Relaxed crystal structures

Sr2MnSi2O7 (P-421m), relaxed in r2SCAN+U:
{"group": "P-42_1m", "cell": {"a": 8.143, "c": 5.157}, "sites": [["Sr", "4e", 0.1665, 0.6665, 0.4939], ["Mn", "2a", 0, 0, 0], ["Si", "4e", 0.3632, 0.8632, 0.0616], ["O", "2c", 0, 0.5, 0.8335], ["O", "4e", 0.3601, 0.8601, 0.7511], ["O", "8f", 0.0784, 0.196, 0.7914]]}

YMnO3 (P63cm), relaxed in r2SCAN+U:
{"group": "P6_3cm", "cell": {"a": 6.137, "c": 11.446}, "sites": [["Y", "2a", 0, 0, 0.2743], ["Y", "4b", "1/3", "2/3", 0.2304], ["Mn", "6c", 0.3338, 0, -0.001], ["O", "6c", 0.3066, 0, 0.1621], ["O", "6c", 0.6403, 0, 0.336], ["O", "2a", 0, 0, 0.4757], ["O", "4b", "1/3", "2/3", 0.0183]]}

Sr3PbMn4O10 (Pmn21), relaxed in r2SCAN+U:
{"group": "Pmn2_1", "cell": {"a": 7.634, "b": 10.847, "c": 5.539}, "sites": [["Pb", "2a", 0, 0.1162, 0.2618], ["Sr", "2a", 0, 0.3855, 0.7064], ["Sr", "2a", 0, 0.6133, 0.212], ["Sr", "2a", 0, 0.8853, 0.7768], ["Mn", "4b", 0.2497, 0.8701, 0.2538], ["Mn", "4b", 0.249, 0.6278, 0.7373], ["O", "2a", 0, 0.8527, 0.2918], ["O", "2a", 0, 0.6457, 0.7027], ["O", "2a", 0, 0.3579, 0.2192], ["O", "2a", 0, 0.1514, 0.7912], ["O", "4b", 0.2454, 0.022, 0.0226], ["O", "4b", 0.2471, 0.4772, 0.968], ["O", "4b", 0.2432, 0.7466, 0.0023]]}

Sr3MnFeO6 (Cmcm), relaxed in r2SCAN+U:
{"group": "Cmcm", "cell": {"a": 5.459, "b": 20.184, "c": 5.461}, "sites": [["Sr", "4c", 0, 0.7496, 0.25], ["Sr", "4c", 0, 0.9312, 0.25], ["Sr", "4c", 0, 0.5669, 0.25], ["Mn", "4c", 0, 0.3465, 0.25], ["Fe", "4c", 0, 0.1476, 0.25], ["O", "4c", 0, 0.4465, 0.25], ["O", "4c", 0, 0.0545, 0.25], ["O", "16h", 0.2481, 0.3342, 0.0024]]}

BaSrMn2O5 (Pbam), relaxed in r2SCAN+U:
{"group": "Pbam", "cell": {"a": 5.638, "b": 11.12, "c": 7.681}, "sites": [["Ba", "4g", 0.2691, 0.3667, 0], ["Sr", "4h", 0.2737, 0.3665, 0.5], ["Mn", "8i", 0.2455, 0.1247, 0.2555], ["O", "4g", 0.2761, 0.113, 0], ["O", "4h", 0.2826, 0.0976, 0.5], ["O", "8i", 0.0033, 0.2666, 0.2651], ["O", "4e", 0, 0, 0.2545]]}

Sr6Mn2Fe2O13 (Cmmm), relaxed in r2SCAN:
{"group": "Cmmm", "cell": {"a": 5.452, "b": 20.092, "c": 5.448}, "sites": [["Sr", "2b", 0.5, 0, 0], ["Sr", "2d", 0, 0, 0.5], ["Sr", "4i", 0, 0.317, 0], ["Sr", "4j", 0, 0.1797, 0.5], ["Mn", "4i", 0, 0.0929, 0], ["Fe", "4j", 0, 0.3937, 0.5], ["O", "2a", 0, 0, 0], ["O", "4i", 0, 0.1881, 0], ["O", "4j", 0, 0.3006, 0.5], ["O", "16r", 0.2522, 0.0907, 0.2513]]}

Sr6Mn2Fe2O13 (P4/mmm), relaxed in r2SCAN:
{"group": "P4/mmm", "cell": {"a": 3.832, "c": 20.067}, "sites": [["Sr", "1c", 0.5, 0.5, 0], ["Sr", "1b", 0, 0, 0.5], ["Sr", "2h", 0.5, 0.5, 0.1806], ["Sr", "2g", 0, 0, 0.3169], ["Mn", "2g", 0, 0, 0.0958], ["Fe", "2h", 0.5, 0.5, 0.3975], ["O", "1a", 0, 0, 0], ["O", "2g", 0, 0, 0.1905], ["O", "2h", 0.5, 0.5, 0.3031], ["O", "4i", 0, 0.5, 0.0946], ["O", "4i", 0, 0.5, 0.4154]]}

Sr6Mn2Fe2O13 (P4/mmm), relaxed in r2SCAN+U:
{"group": "P4/mmm", "cell": {"a": 3.846, "c": 20.071}, "sites": [["Sr", "1c", 0.5, 0.5, 0], ["Sr", "1b", 0, 0, 0.5], ["Sr", "2h", 0.5, 0.5, 0.1806], ["Sr", "2g", 0, 0, 0.3166], ["Mn", "2g", 0, 0, 0.096], ["Fe", "2h", 0.5, 0.5, 0.3975], ["O", "1a", 0, 0, 0], ["O", "2g", 0, 0, 0.1907], ["O", "2h", 0.5, 0.5, 0.3029], ["O", "4i", 0, 0.5, 0.0947], ["O", "4i", 0, 0.5, 0.4155]]}

Sr6Mn2Fe2O13 (Cmmm), relaxed in r2SCAN+U:
{"group": "Cmmm", "cell": {"a": 5.461, "b": 20.137, "c": 5.456}, "sites": [["Sr", "2b", 0.5, 0, 0], ["Sr", "2d", 0, 0, 0.5], ["Sr", "4i", 0, 0.3167, 0], ["Sr", "4j", 0, 0.18, 0.5], ["Mn", "4i", 0, 0.0931, 0], ["Fe", "4j", 0, 0.3932, 0.5], ["O", "2a", 0, 0, 0], ["O", "4i", 0, 0.1884, 0], ["O", "4j", 0, 0.3002, 0.5], ["O", "16r", 0.2517, 0.0906, 0.2507]]}

Sr6Mn2Fe2O13 (Pc), relaxed in r2SCAN+U:
{"group": "Pc", "cell": {"a": 20.615, "b": 5.452, "c": 5.414, "beta": 89.81}, "sites": [["Sr", "2a", 0.11, 0.7623, 0.5], ["Sr", "2a", 0.8893, 0.7596, 0.4912], ["Sr", "2a", 0.2889, 0.7495, 0.5013], ["Sr", "2a", 0.7185, 0.7486, 0.4958], ["Sr", "2a", 0.4191, 0.7493, -0.0001], ["Sr", "2a", 0.59, 0.7495, -0.0023], ["Fe", "2a", -0.0038, 0.6832, 0.9532], ["Fe", "2a", 0.2059, 0.7486, 0.0023], ["Mn", "2a", 0.8032, 0.7499, -0.0049], ["Mn", "2a", 0.5044, 0.2496, -0.0012], ["O", "2a", -0.0024, 0.6299, 0.6069], ["O", "2a", 0.0781, 0.7946, 0.0216], ["O", "2a", 0.9066, 0.7731, 0.0007], ["O", "2a", 0.1986, 0.0017, 0.251], ["O", "2a", 0.1936, 0.5, 0.2526], ["O", "2a", 0.804, 0.002, 0.2431], ["O", "2a", 0.8086, 0.4998, 0.2449], ["O", "2a", 0.2998, 0.7416, 0.0016], ["O", "2a", 0.7124, 0.7422, -0.0037], ["O", "2a", 0.4111, 0.2489, 0], ["O", "2a", 0.5991, 0.2495, -0.0024], ["O", "2a", 0.5053, 0, 0.2488], ["O", "2a", 0.5052, 0.5, 0.2488]]}
